Relaxed structures from a DFT study of the reaction O-H* + TaCl5 → O-TaCl4* + HCl (first ligand exchange) on hydroxylated α-Al2O3(0001), with 15.3 bridging OH per nm²

They can include metastable forms and reference structures, such as a clean host or a free molecule. Learned potentials proposed many of the starting structures, and made any amorphous part.

A slab (Al49Cl5H21O84Ta), relaxed in r2SCAN+rVV10 with the first 35 atoms held:
160
Lattice="12.5758 0 0 -6.2879 10.891 0 0 0 25" pbc="T T F"
Al 0.001 0 6
Al 8.085 1.556 6
Al 3.594 3.112 6
Al -0.897 4.668 6
Al 7.187 6.224 6
Al 2.696 7.78 6
Al -1.796 9.335 6
O 11.002 0.59 6.137
O 1.299 1.069 6.137
O 3.871 1.453 6.137
O 6.511 2.146 6.137
O 9.383 2.625 6.137
O -0.621 3.009 6.137
O 2.019 3.702 6.137
O 4.892 4.181 6.137
O 7.464 4.565 6.137
O -2.472 5.258 6.137
O 0.401 5.737 6.137
O 2.972 6.121 6.137
O 5.612 6.814 6.137
O -4.091 7.293 6.137
O -1.519 7.677 6.137
O 1.121 8.369 6.137
O 3.994 8.848 6.137
O 6.565 9.233 6.137
O -3.37 9.925 6.137
O -0.498 10.404 6.137
O 2.074 10.789 6.137
Al 5.391 1.038 7.002
Al 0.899 2.594 7.002
Al 8.984 4.149 7.002
Al 4.492 5.705 7.002
Al 0.001 7.261 7.002
Al -4.491 8.817 7.002
Al 3.594 10.373 7.002
Al 2.696 0.521 7.286
Al 10.779 2.073 7.282
Al 6.289 3.627 7.284
Al 1.797 5.182 7.279
Al -2.696 6.743 7.276
Al 5.393 8.3 7.278
Al 0.898 9.859 7.279
O 4.279 0.07 8.28
O 6.791 0.556 8.274
O 9.598 0.927 8.279
O -0.217 1.623 8.275
O 2.295 2.128 8.297
O 5.109 2.498 8.291
O 7.868 3.175 8.281
O 10.376 3.668 8.271
O 0.618 4.047 8.289
O 3.38 4.726 8.292
O 5.885 5.222 8.286
O 8.695 5.598 8.273
O -1.123 6.292 8.265
O 1.4 6.779 8.273
O 4.205 7.152 8.276
O 6.971 7.843 8.275
O -3.089 8.341 8.274
O -0.283 8.713 8.277
O 2.483 9.397 8.28
O 4.994 9.89 8.282
O -4.771 10.27 8.269
Al 0.01 0.008 9.15
Al -0.918 4.665 9.139
Al 7.192 6.223 9.145
Al 2.693 7.777 9.128
Al 8.086 1.547 9.158
Al 3.603 3.103 9.195
Al -1.795 9.345 9.157
Al 5.389 1.037 9.627
Al 0.897 2.594 9.626
Al 8.968 4.138 9.616
Al 4.493 5.692 9.599
Al -0.023 7.284 9.588
Al -4.469 8.82 9.601
Al 3.596 10.369 9.616
O 0.16 5.649 10.411
O 6.589 9.469 10.437
O 8.369 0.102 10.469
O 11.189 0.465 10.47
O 1.109 0.961 10.455
O 3.868 1.685 10.465
O 6.705 2.029 10.458
O 9.201 2.509 10.464
O -0.633 3.232 10.453
O 2.225 3.633 10.527
O 4.668 4.103 10.539
O 7.446 4.789 10.463
O -2.305 5.138 10.461
O 2.969 6.306 10.467
O 5.791 6.712 10.454
O 8.306 7.181 10.451
O -1.522 7.903 10.456
O 1.318 8.24 10.453
O 3.827 8.707 10.473
O -3.176 9.815 10.458
O -0.666 10.29 10.467
Al 1.67 5.208 11.267
Al 5.464 8.333 11.321
Al 2.703 0.514 11.401
Al 10.778 2.063 11.402
Al 6.282 3.621 11.403
Al -2.688 6.742 11.393
Al 0.923 9.836 11.406
Al 12.56 0.024 11.734
Al 8.065 1.576 11.735
Al -0.95 4.67 11.721
Al 7.201 6.238 11.712
Al 2.685 7.755 11.681
Al -1.8 9.355 11.728
Al 3.581 3.131 11.845
O 2.403 1.973 12.535
O 5.158 2.615 12.542
O 0.635 4.228 12.497
H 4.726 6.256 12.502
O 1.68 6.551 12.54
O 6.966 0.411 12.608
O 9.605 1.094 12.572
O -0.429 1.536 12.622
O 7.651 3.114 12.603
O 10.526 3.547 12.614
O 5.963 5.187 12.555
O 8.712 5.759 12.564
O -1.322 6.203 12.603
H -0.606 6.856 12.641
O 4.301 7.182 12.568
O 6.781 7.769 12.577
O -2.943 8.223 12.586
H 7.528 8.388 12.645
O -0.253 8.841 12.566
O 2.319 9.237 12.625
O 5.132 9.73 12.573
O -4.774 10.42 12.567
O -2.219 10.86 12.617
H 4.787 0.619 12.687
H 0.329 2.145 12.657
H 8.4 3.728 12.669
H 3.059 9.866 12.677
O 3.316 4.325 13.383
H 0.754 4.471 13.428
H 5.47 9.452 13.43
H 7.277 0.197 13.49
H 9.777 1.315 13.487
H 2.522 1.83 13.487
H 5.374 2.782 13.47
H -1.698 3.302 13.474
H 6.097 4.937 13.484
H 8.867 5.943 13.49
H 1.579 6.41 13.489
H -2.644 7.98 13.465
H -0.1 9.081 13.481
H -4.581 10.653 13.477
H 4.274 7.312 13.563
Ta 3.344 4.448 15.235
Cl 1.065 5.261 15.343
Cl 5.666 3.852 15.369
Cl 4.032 6.794 15.384
Cl 2.664 2.184 15.512
Cl 3.34 4.526 17.614

A slab (Al49Cl5H21O84Ta), relaxed in r2SCAN+rVV10 with the first 35 atoms held:
160
Lattice="12.5758 0 0 -6.2879 10.891 0 0 0 25" pbc="T T F"
Al 0.001 0 6
Al 8.085 1.556 6
Al 3.594 3.112 6
Al -0.897 4.668 6
Al 7.187 6.224 6
Al 2.696 7.78 6
Al -1.796 9.335 6
O 11.002 0.59 6.137
O 1.299 1.069 6.137
O 3.871 1.453 6.137
O 6.511 2.146 6.137
O 9.383 2.625 6.137
O -0.621 3.009 6.137
O 2.019 3.702 6.137
O 4.892 4.181 6.137
O 7.464 4.565 6.137
O -2.472 5.258 6.137
O 0.401 5.737 6.137
O 2.972 6.121 6.137
O 5.612 6.814 6.137
O -4.091 7.293 6.137
O -1.519 7.677 6.137
O 1.121 8.369 6.137
O 3.994 8.848 6.137
O 6.565 9.233 6.137
O -3.37 9.925 6.137
O -0.498 10.404 6.137
O 2.074 10.789 6.137
Al 5.391 1.038 7.002
Al 0.899 2.594 7.002
Al 8.984 4.149 7.002
Al 4.492 5.705 7.002
Al 0.001 7.261 7.002
Al -4.491 8.817 7.002
Al 3.594 10.373 7.002
Al 2.696 0.521 7.286
Al 10.779 2.073 7.282
Al 6.288 3.627 7.284
Al 1.798 5.182 7.279
Al -2.695 6.743 7.276
Al 5.393 8.301 7.278
Al 0.898 9.859 7.279
O 4.279 0.07 8.28
O 6.791 0.556 8.275
O 9.598 0.927 8.279
O -0.217 1.623 8.275
O 2.295 2.128 8.298
O 5.109 2.498 8.291
O 7.868 3.175 8.282
O 10.376 3.668 8.27
O 0.618 4.047 8.288
O 3.38 4.726 8.292
O 5.885 5.222 8.286
O 8.695 5.598 8.273
O -1.123 6.292 8.265
O 1.4 6.779 8.272
O 4.204 7.152 8.276
O 6.971 7.844 8.275
O -3.089 8.342 8.274
O -0.283 8.713 8.277
O 2.483 9.397 8.28
O 4.994 9.89 8.282
O -4.771 10.27 8.269
Al -0.918 4.665 9.138
Al 7.192 6.223 9.144
Al 2.693 7.777 9.128
Al 0.01 0.007 9.15
Al 8.086 1.547 9.158
Al 3.603 3.102 9.195
Al -1.795 9.345 9.157
Al 5.389 1.037 9.628
Al 0.897 2.593 9.625
Al 8.968 4.138 9.616
Al 4.493 5.692 9.599
Al -0.023 7.284 9.588
Al -4.469 8.82 9.601
Al 3.597 10.369 9.617
O 0.16 5.649 10.41
O 6.589 9.469 10.437
O 8.369 0.102 10.469
O 11.189 0.465 10.47
O 1.11 0.961 10.455
O 3.869 1.686 10.467
O 6.704 2.03 10.46
O 9.2 2.51 10.465
O -0.634 3.231 10.451
O 2.226 3.632 10.526
O 4.668 4.102 10.539
O 7.446 4.79 10.463
O -2.305 5.139 10.461
O 2.968 6.305 10.467
O 5.792 6.713 10.452
O 8.307 7.181 10.45
O -1.522 7.903 10.456
O 1.319 8.239 10.453
O 3.827 8.706 10.473
O -3.176 9.816 10.457
O -0.666 10.289 10.468
Al 1.669 5.207 11.266
Al 5.463 8.333 11.322
Al 2.703 0.514 11.401
Al 10.779 2.063 11.404
Al 6.282 3.622 11.402
Al -2.688 6.742 11.393
Al 0.924 9.835 11.407
Al 12.56 0.024 11.735
Al 8.064 1.577 11.737
Al -0.95 4.67 11.72
Al 7.202 6.24 11.71
Al 2.687 7.752 11.681
Al -1.799 9.355 11.729
Al 3.58 3.13 11.845
O 2.403 1.972 12.536
O 5.158 2.62 12.548
O 0.635 4.226 12.49
H 4.742 6.254 12.507
O 1.678 6.551 12.543
O 6.967 0.41 12.607
O 9.606 1.095 12.572
O -0.427 1.536 12.623
O 7.65 3.116 12.603
O -2.049 3.548 12.615
O 5.958 5.193 12.551
O 8.711 5.759 12.564
O -1.321 6.203 12.603
H -0.604 6.855 12.642
O 4.303 7.179 12.568
O 6.782 7.77 12.576
O -2.942 8.223 12.586
H 7.528 8.39 12.643
O -0.251 8.842 12.565
O 2.321 9.236 12.624
O 5.132 9.73 12.573
O -4.774 10.419 12.567
O -2.218 10.86 12.616
H 4.789 0.618 12.687
H 0.331 2.144 12.658
H 8.398 3.73 12.669
H 3.061 9.864 12.677
O 3.309 4.326 13.383
H 0.753 4.458 13.424
H 5.469 9.451 13.43
H 7.277 0.194 13.489
H 9.778 1.314 13.488
H 2.534 1.825 13.487
H 5.373 2.792 13.475
H -1.695 3.303 13.475
H 6.089 4.944 13.482
H 8.864 5.943 13.49
H 1.589 6.409 13.492
H -2.644 7.981 13.466
H -0.096 9.074 13.482
H -4.581 10.653 13.477
H 4.259 7.312 13.561
Ta 3.329 4.449 15.235
Cl 1.025 5.173 15.35
Cl 5.673 3.941 15.37
Cl 3.921 6.822 15.38
Cl 2.737 2.158 15.508
Cl 3.331 4.522 17.615

A slab (Al49Cl5H21O84Ta), relaxed in r2SCAN+rVV10 with the first 35 atoms held:
160
Lattice="12.5758 0 0 -6.2879 10.891 0 0 0 25" pbc="T T F"
Al 0.001 0 6
Al 8.085 1.556 6
Al 3.594 3.112 6
Al -0.897 4.668 6
Al 7.187 6.224 6
Al 2.696 7.78 6
Al -1.796 9.335 6
O 11.002 0.59 6.137
O 1.299 1.069 6.137
O 3.871 1.453 6.137
O 6.511 2.146 6.137
O 9.383 2.625 6.137
O -0.621 3.009 6.137
O 2.019 3.702 6.137
O 4.892 4.181 6.137
O 7.464 4.565 6.137
O -2.472 5.258 6.137
O 0.401 5.737 6.137
O 2.972 6.121 6.137
O 5.612 6.814 6.137
O -4.091 7.293 6.137
O -1.519 7.677 6.137
O 1.121 8.369 6.137
O 3.994 8.848 6.137
O 6.565 9.233 6.137
O -3.37 9.925 6.137
O -0.498 10.404 6.137
O 2.074 10.789 6.137
Al 5.391 1.038 7.002
Al 0.899 2.594 7.002
Al 8.984 4.149 7.002
Al 4.492 5.705 7.002
Al 0.001 7.261 7.002
Al -4.491 8.817 7.002
Al 3.594 10.373 7.002
Al 2.694 0.517 7.284
Al 10.78 2.072 7.281
Al 6.292 3.63 7.282
Al 1.798 5.187 7.279
Al -2.697 6.743 7.277
Al 5.391 8.299 7.283
Al 0.9 9.856 7.278
O 4.277 0.07 8.28
O 6.79 0.557 8.274
O 9.6 0.929 8.276
O -0.213 1.623 8.279
O 2.297 2.127 8.295
O 5.112 2.497 8.289
O 7.871 3.173 8.279
O 10.381 3.667 8.272
O 0.623 4.047 8.292
O 3.382 4.725 8.289
O 5.886 5.217 8.288
O 8.697 5.596 8.277
O -1.124 6.292 8.266
O 1.397 6.783 8.272
O 4.207 7.151 8.276
O 6.971 7.843 8.277
O -3.093 8.34 8.274
O -0.288 8.715 8.277
O 2.478 9.399 8.274
O 4.995 9.893 8.276
O -4.774 10.27 8.275
Al -0.917 4.668 9.138
Al 2.695 7.783 9.145
Al 8.092 1.547 9.152
Al 3.605 3.109 9.158
Al 7.19 6.222 9.155
Al -1.805 9.34 9.153
Al -6.284 10.889 9.156
Al 5.4 1.029 9.615
Al 0.897 2.59 9.619
Al 8.974 4.139 9.615
Al 4.5 5.707 9.618
Al -0.02 7.291 9.589
Al -4.493 8.812 9.613
Al 3.599 10.367 9.614
O 0.16 5.65 10.413
O 2.962 6.311 10.444
O 3.813 8.727 10.448
O 8.367 0.107 10.461
O 11.193 0.475 10.464
O 1.118 0.964 10.461
O 3.868 1.679 10.45
O 6.71 2.026 10.454
O 9.208 2.509 10.462
O -0.618 3.237 10.46
O 2.239 3.633 10.527
O 7.457 4.779 10.468
O -2.299 5.134 10.466
O 5.811 6.697 10.456
O 8.302 7.179 10.46
O -1.528 7.899 10.458
O 1.312 8.238 10.461
O 6.57 9.457 10.46
O -3.184 9.811 10.46
O -0.675 10.29 10.465
O 4.685 4.099 10.551
Al 1.685 5.235 11.239
Al 2.697 0.503 11.396
Al 10.788 2.064 11.396
Al 6.32 3.61 11.401
Al -2.7 6.734 11.392
Al 5.408 8.299 11.393
Al 0.916 9.83 11.395
Al 12.559 0.016 11.735
Al 8.077 1.554 11.724
Al 3.623 3.067 11.747
Al -0.933 4.674 11.722
Al 7.161 6.238 11.73
Al 2.719 7.776 11.725
Al -1.809 9.347 11.724
O 5.17 2.59 12.523
O 0.671 4.238 12.511
O 1.661 6.562 12.536
O 4.263 7.314 12.496
O 6.951 0.419 12.604
O 9.617 1.091 12.566
O -0.413 1.546 12.619
O 2.437 2.009 12.551
H 0.342 2.156 12.642
O 7.683 3.083 12.613
O -2.033 3.549 12.618
O 6.039 5.096 12.634
O 8.703 5.758 12.566
O -1.316 6.201 12.61
H -0.599 6.856 12.637
O 6.779 7.765 12.616
O -2.946 8.218 12.596
O -0.268 8.845 12.567
O 2.276 9.281 12.623
O 5.136 9.781 12.595
O -4.762 10.441 12.57
O -2.218 10.864 12.613
H 4.814 0.595 12.66
H 8.439 3.691 12.657
H 7.538 8.369 12.652
H 3.035 9.886 12.678
H 4.358 4.996 13.11
H 0.779 4.513 13.429
O 3.558 4.475 13.424
H 4.43 7.336 13.442
H 7.304 0.167 13.461
H 9.784 1.311 13.482
H 2.622 1.812 13.476
H 5.383 2.702 13.456
H -1.669 3.278 13.465
H 6.419 4.808 13.474
H 8.863 5.977 13.484
H 1.7 6.389 13.481
H -2.615 7.965 13.46
H -0.107 9.102 13.476
H 5.442 9.486 13.456
H -4.579 10.647 13.487
Cl 1.283 5.341 15.429
Cl 2.614 2.279 15.543
Cl 5.702 3.565 15.489
Ta 3.505 4.461 15.457
Cl 4.397 6.644 15.487
Cl 3.49 4.515 17.775

A slab (Al49Cl5H21O84Ta), relaxed in r2SCAN+rVV10 with the first 35 atoms held:
160
Lattice="12.5758 0 0 -6.2879 10.891 0 0 0 25" pbc="T T F"
Al 0.001 0 6
Al 8.085 1.556 6
Al 3.594 3.112 6
Al -0.897 4.668 6
Al 7.187 6.224 6
Al 2.696 7.78 6
Al -1.796 9.335 6
O 11.002 0.59 6.137
O 1.299 1.069 6.137
O 3.871 1.453 6.137
O 6.511 2.146 6.137
O 9.383 2.625 6.137
O -0.621 3.009 6.137
O 2.019 3.702 6.137
O 4.892 4.181 6.137
O 7.464 4.565 6.137
O -2.472 5.258 6.137
O 0.401 5.737 6.137
O 2.972 6.121 6.137
O 5.612 6.814 6.137
O -4.091 7.293 6.137
O -1.519 7.677 6.137
O 1.121 8.369 6.137
O 3.994 8.848 6.137
O 6.565 9.233 6.137
O -3.37 9.925 6.137
O -0.498 10.404 6.137
O 2.074 10.788 6.137
Al 5.39 1.038 7.002
Al 0.899 2.594 7.002
Al 8.984 4.149 7.002
Al 4.492 5.705 7.002
Al 0.001 7.261 7.002
Al -4.49 8.817 7.002
Al 3.594 10.373 7.002
Al 2.693 0.52 7.278
Al 10.781 2.075 7.283
Al 6.29 3.633 7.278
Al 1.796 5.185 7.284
Al -2.694 6.74 7.281
Al 5.393 8.298 7.282
Al 0.899 9.855 7.279
O 4.266 0.068 8.267
O 6.787 0.559 8.272
O 9.597 0.927 8.277
O -0.215 1.62 8.277
O 2.296 2.116 8.274
O 5.102 2.492 8.277
O 7.867 3.176 8.274
O 10.384 3.67 8.276
O 0.616 4.047 8.275
O 3.378 4.738 8.28
O 5.891 5.225 8.275
O 8.702 5.597 8.276
O -1.111 6.291 8.28
O 1.398 6.795 8.295
O 4.213 7.165 8.289
O 6.973 7.841 8.28
O -3.093 8.335 8.272
O -0.276 8.715 8.292
O 2.483 9.392 8.289
O 4.988 9.884 8.289
O -4.778 10.264 8.277
Al 8.085 1.559 9.145
Al -1.815 9.336 9.138
Al 3.585 3.116 9.154
Al -0.894 4.666 9.156
Al 7.194 6.215 9.152
Al 2.707 7.777 9.157
Al -6.284 10.889 9.156
Al 5.369 1.068 9.589
Al 0.897 2.589 9.613
Al 8.989 4.143 9.614
Al 4.502 5.697 9.615
Al -0.001 7.258 9.62
Al -4.501 8.807 9.616
Al 3.602 10.375 9.618
O 8.352 0.088 10.444
O 9.203 2.504 10.449
O -0.738 10.317 10.413
O 11.2 0.473 10.457
O 1.116 0.956 10.46
O 3.861 1.676 10.458
O 6.701 2.015 10.46
O -0.616 3.234 10.461
O 2.205 3.588 10.46
O 4.714 4.066 10.465
O 7.468 4.775 10.461
O -2.281 5.142 10.465
O 0.22 5.631 10.461
O 2.97 6.346 10.45
O 5.812 6.694 10.454
O 8.309 7.177 10.463
O -1.516 7.904 10.462
O 1.34 8.301 10.528
O 6.559 9.446 10.468
O -3.197 9.802 10.466
O 3.786 8.766 10.551
Al 0.787 9.903 11.24
Al 2.689 0.51 11.392
Al 10.798 2.076 11.394
Al 6.305 3.607 11.395
Al 1.798 5.17 11.396
Al -2.687 6.731 11.396
Al 5.422 8.278 11.402
Al 12.551 0.015 11.73
Al 8.108 1.554 11.724
Al 3.58 3.123 11.724
Al -0.915 4.683 11.736
Al 7.178 6.222 11.725
Al 2.724 7.733 11.745
Al -1.831 9.341 11.723
O 7.05 0.34 12.534
O 9.652 1.091 12.497
O 4.27 7.259 12.523
O -0.228 8.907 12.514
H 4.79 0.633 12.636
O -0.407 1.541 12.616
O 2.444 1.995 12.596
O 5.122 2.621 12.567
O 7.665 3.059 12.623
O -2.05 3.557 12.595
O 0.628 4.217 12.57
O 3.171 4.64 12.614
O 6.052 5.087 12.604
O 8.719 5.758 12.566
O -1.311 6.213 12.619
O 1.539 6.676 12.551
H -0.557 6.824 12.643
O 6.784 7.75 12.614
O -2.931 8.217 12.618
O 5.142 9.763 12.636
O -4.771 10.426 12.566
O -2.214 10.869 12.611
H 0.352 2.146 12.653
H 8.424 3.664 12.677
H 3.916 5.262 12.66
H 7.54 8.359 12.658
H 3.455 9.668 13.112
H 9.821 1.114 13.442
O 2.658 9.146 13.427
H -0.121 9.187 13.431
H 7.084 0.17 13.481
H 2.776 1.741 13.46
H 5.283 2.876 13.476
H -1.745 3.263 13.457
H 0.811 4.423 13.487
H 6.403 4.836 13.461
H 8.886 5.977 13.482
H 1.722 6.481 13.477
H 4.481 7.37 13.457
H -2.568 7.947 13.466
H 5.522 9.474 13.475
H -4.611 10.646 13.484
Cl 0.396 10.058 15.43
Cl 9.826 0.408 15.484
Cl 1.665 6.972 15.544
Cl 4.781 8.195 15.495
Ta 2.601 9.134 15.459
Cl 2.588 9.193 17.776

A slab (Al49Cl4H20O84Ta), relaxed in r2SCAN+rVV10 with the first 35 atoms held:
158
Lattice="12.5758 0 0 -6.2879 10.891 0 0 0 25" pbc="T T F"
Al 0.001 0 6
Al 8.085 1.556 6
Al 3.594 3.112 6
Al -0.897 4.668 6
Al 7.187 6.224 6
Al 2.696 7.78 6
Al -1.796 9.335 6
O 11.002 0.59 6.137
O 1.299 1.069 6.137
O 3.871 1.453 6.137
O 6.511 2.146 6.137
O 9.383 2.625 6.137
O -0.621 3.009 6.137
O 2.019 3.702 6.137
O 4.892 4.181 6.137
O 7.464 4.565 6.137
O -2.472 5.258 6.137
O 0.401 5.737 6.137
O 2.972 6.121 6.137
O 5.612 6.814 6.137
O -4.091 7.293 6.137
O -1.519 7.677 6.137
O 1.121 8.369 6.137
O 3.994 8.848 6.137
O 6.565 9.233 6.137
O -3.37 9.925 6.137
O -0.498 10.404 6.137
O 2.074 10.789 6.137
Al 5.391 1.038 7.002
Al 0.899 2.594 7.002
Al 8.984 4.149 7.002
Al 4.492 5.705 7.002
Al 0.001 7.261 7.002
Al -4.491 8.817 7.002
Al 3.594 10.373 7.002
Al 2.695 0.516 7.281
Al 10.779 2.073 7.282
Al 6.292 3.63 7.282
Al 1.796 5.187 7.276
Al -2.696 6.744 7.28
Al 5.393 8.299 7.281
Al 0.899 9.857 7.281
O 4.276 0.069 8.281
O 6.789 0.562 8.281
O 9.598 0.934 8.28
O -0.216 1.621 8.283
O 2.297 2.116 8.277
O 5.11 2.493 8.28
O 7.871 3.176 8.285
O 10.384 3.666 8.28
O 0.613 4.045 8.28
O 3.376 4.731 8.28
O 5.89 5.222 8.281
O 8.701 5.597 8.281
O -1.117 6.291 8.275
O 1.398 6.784 8.277
O 4.208 7.154 8.274
O 6.973 7.841 8.277
O -3.092 8.339 8.275
O -0.285 8.714 8.281
O 2.475 9.404 8.279
O 4.992 9.894 8.276
O -4.775 10.266 8.275
Al 3.6 3.106 9.137
Al -0.908 4.667 9.14
Al 2.697 7.788 9.143
Al 8.088 1.556 9.163
Al 7.192 6.221 9.155
Al -1.803 9.339 9.156
Al 6.291 10.883 9.155
Al 5.394 1.037 9.62
Al 0.891 2.572 9.606
Al 8.977 4.145 9.625
Al 4.506 5.708 9.602
Al -0.017 7.284 9.601
Al -4.489 8.813 9.614
Al 3.595 10.379 9.616
O 0.201 5.635 10.437
O 2.969 6.344 10.442
O 8.363 0.127 10.466
O 11.189 0.476 10.468
O 1.117 0.949 10.456
O 3.862 1.679 10.456
O 6.69 2.041 10.48
O 9.208 2.522 10.482
O -0.599 3.232 10.486
O 2.195 3.6 10.458
O 4.68 4.086 10.49
O 7.455 4.784 10.473
O -2.281 5.138 10.47
O 5.804 6.702 10.452
O 8.305 7.18 10.466
O -1.529 7.9 10.46
O 1.307 8.247 10.478
O 3.81 8.737 10.45
O 6.566 9.448 10.46
O -3.181 9.809 10.464
O -0.676 10.295 10.467
Al 1.778 5.212 11.228
Al 2.697 0.5 11.401
Al 10.793 2.061 11.426
Al 6.282 3.63 11.426
Al -2.697 6.736 11.4
Al 5.399 8.289 11.397
Al 0.913 9.867 11.402
Al 8.07 1.587 11.741
Al 3.563 3.109 11.7
Al -0.9 4.654 11.716
Al 7.158 6.238 11.725
Al 2.707 7.816 11.721
Al -1.794 9.343 11.729
Al 6.269 10.887 11.727
O 2.401 2.013 12.55
O -1.283 6.205 12.528
O 4.226 7.298 12.51
O 6.933 0.453 12.603
O 9.606 1.108 12.586
O -0.413 1.506 12.626
O 5.073 2.688 12.586
O 7.651 3.103 12.638
O -1.974 3.541 12.643
O 3.106 4.713 12.642
O 6.002 5.127 12.597
O 8.691 5.765 12.587
O 1.566 6.641 12.635
H 0.675 7.055 12.646
O 6.768 7.76 12.618
O -2.938 8.221 12.602
H 7.51 8.387 12.646
O -0.241 8.866 12.565
O 2.279 9.319 12.613
O 5.124 9.765 12.586
O -4.764 10.425 12.572
O -2.22 10.866 12.618
H 4.811 0.597 12.678
H 0.363 2.08 12.71
H 8.385 3.737 12.689
O 0.703 4.371 12.658
H 3.88 5.319 12.709
H 3.035 9.928 12.677
H 7.259 0.196 13.469
H 9.778 1.349 13.497
H 2.645 1.872 13.472
H 5.161 2.88 13.521
H -1.593 3.314 13.502
H 6.277 4.898 13.488
H 8.778 6.03 13.504
H -1.281 6.278 13.487
H 4.314 7.363 13.467
H -2.686 8.074 13.515
H -0.082 9.045 13.493
H 5.412 9.498 13.462
H -4.605 10.671 13.484
Ta 1.579 4.981 14.219
Cl 3.013 3.311 15.222
Cl 3.257 6.419 15.217
Cl 0.123 6.661 15.181
Cl -0.024 3.61 15.356

A slab (Al49Cl4H20O84Ta), relaxed in r2SCAN+rVV10 with the first 35 atoms held:
158
Lattice="12.5758 0 0 -6.2879 10.891 0 0 0 25" pbc="T T F"
Al 0.001 0 6
Al 8.085 1.556 6
Al 3.594 3.112 6
Al -0.897 4.668 6
Al 7.187 6.224 6
Al 2.696 7.78 6
Al -1.796 9.335 6
O 11.002 0.59 6.137
O 1.299 1.069 6.137
O 3.871 1.453 6.137
O 6.511 2.146 6.137
O 9.383 2.625 6.137
O -0.621 3.009 6.137
O 2.019 3.702 6.137
O 4.892 4.181 6.137
O 7.464 4.565 6.137
O -2.472 5.258 6.137
O 0.401 5.737 6.137
O 2.972 6.121 6.137
O 5.612 6.814 6.137
O -4.091 7.293 6.137
O -1.519 7.677 6.137
O 1.121 8.369 6.137
O 3.994 8.848 6.137
O 6.565 9.233 6.137
O -3.37 9.925 6.137
O -0.498 10.404 6.137
O 2.074 10.789 6.137
Al 5.391 1.038 7.002
Al 0.899 2.594 7.002
Al 8.984 4.149 7.002
Al 4.492 5.705 7.002
Al 0.001 7.261 7.002
Al -4.491 8.817 7.002
Al 3.594 10.373 7.002
Al 2.695 0.515 7.281
Al 10.777 2.073 7.282
Al 6.292 3.629 7.281
Al 1.797 5.19 7.275
Al -2.696 6.744 7.281
Al 5.392 8.299 7.281
Al 0.898 9.857 7.282
O 4.274 0.069 8.285
O 6.786 0.561 8.282
O 9.596 0.934 8.281
O -0.217 1.623 8.285
O 2.295 2.115 8.279
O 5.107 2.491 8.281
O 7.871 3.174 8.285
O 10.387 3.663 8.28
O 0.613 4.044 8.283
O 3.378 4.732 8.278
O 5.892 5.222 8.278
O 8.703 5.596 8.278
O -1.113 6.29 8.276
O 1.401 6.784 8.277
O 4.211 7.155 8.271
O 6.973 7.843 8.276
O -3.093 8.341 8.274
O -0.285 8.715 8.28
O 2.474 9.404 8.278
O 4.991 9.896 8.276
O -4.778 10.269 8.277
Al 3.599 3.108 9.135
Al -0.906 4.667 9.142
Al 2.702 7.791 9.147
Al 8.086 1.553 9.165
Al 7.196 6.221 9.154
Al -1.802 9.336 9.161
Al 6.284 10.885 9.156
Al 5.39 1.034 9.622
Al 0.889 2.577 9.602
Al 8.98 4.141 9.622
Al 4.515 5.709 9.596
Al -0.011 7.283 9.602
Al -4.495 8.814 9.612
Al 3.587 10.377 9.622
O 2.982 6.349 10.432
O 5.81 6.698 10.447
O -1.53 7.904 10.45
O 8.354 0.123 10.468
O 11.183 0.48 10.475
O 1.102 0.958 10.467
O 3.854 1.683 10.466
O 6.687 2.038 10.478
O 9.206 2.52 10.484
O -0.59 3.232 10.507
O 2.202 3.605 10.451
O 4.693 4.082 10.48
O 7.46 4.783 10.468
O -2.274 5.137 10.455
O 0.22 5.636 10.45
O 8.305 7.181 10.459
O 1.306 8.241 10.476
O 3.802 8.737 10.451
O 6.557 9.447 10.458
O -3.192 9.813 10.466
O -0.688 10.296 10.475
Al 1.819 5.225 11.231
Al 2.677 0.508 11.39
Al 10.787 2.07 11.436
Al 6.293 3.628 11.419
Al -2.693 6.742 11.381
Al 5.388 8.277 11.389
Al 0.898 9.854 11.409
Al 8.062 1.574 11.745
Al 3.585 3.12 11.697
Al -0.903 4.694 11.715
Al 7.174 6.237 11.727
Al 2.674 7.799 11.737
Al -1.819 9.366 11.744
Al 6.244 10.862 11.727
O 2.341 2.076 12.546
O 4.222 7.306 12.501
O 4.034 0.01 12.615
O 6.921 0.444 12.601
O 9.599 1.114 12.585
O 5.08 2.67 12.59
O 7.65 3.098 12.634
O -1.972 3.567 12.627
O 0.751 4.32 12.642
O 3.167 4.69 12.634
O 6.01 5.124 12.583
H 3.957 5.276 12.643
O 8.72 5.755 12.557
O -1.296 6.228 12.561
H -0.617 6.921 12.595
O 6.765 7.753 12.615
O -2.944 8.222 12.603
O -0.272 8.862 12.556
O 2.259 9.307 12.614
O 5.108 9.743 12.585
O -4.775 10.447 12.564
H 4.785 0.624 12.679
O -0.465 1.451 12.678
H 1.112 3.409 12.675
H 8.385 3.732 12.675
O 1.61 6.57 12.654
H 7.517 8.367 12.656
H 3.023 9.904 12.683
H 0.362 1.906 12.854
H 7.209 0.174 13.476
H 9.775 1.315 13.504
H 2.563 1.974 13.485
H 5.196 2.881 13.517
H -1.672 3.418 13.53
H 6.243 4.925 13.493
H 8.906 5.951 13.476
H 4.375 7.333 13.45
H -2.613 7.965 13.468
H -0.018 8.871 13.484
H 5.392 9.476 13.462
H -4.574 10.604 13.487
Ta 1.692 5.53 14.242
Cl 2.279 3.335 15.209
Cl 3.804 6.047 15.231
Cl -0.38 4.937 15.25
Cl 1.137 7.586 15.324
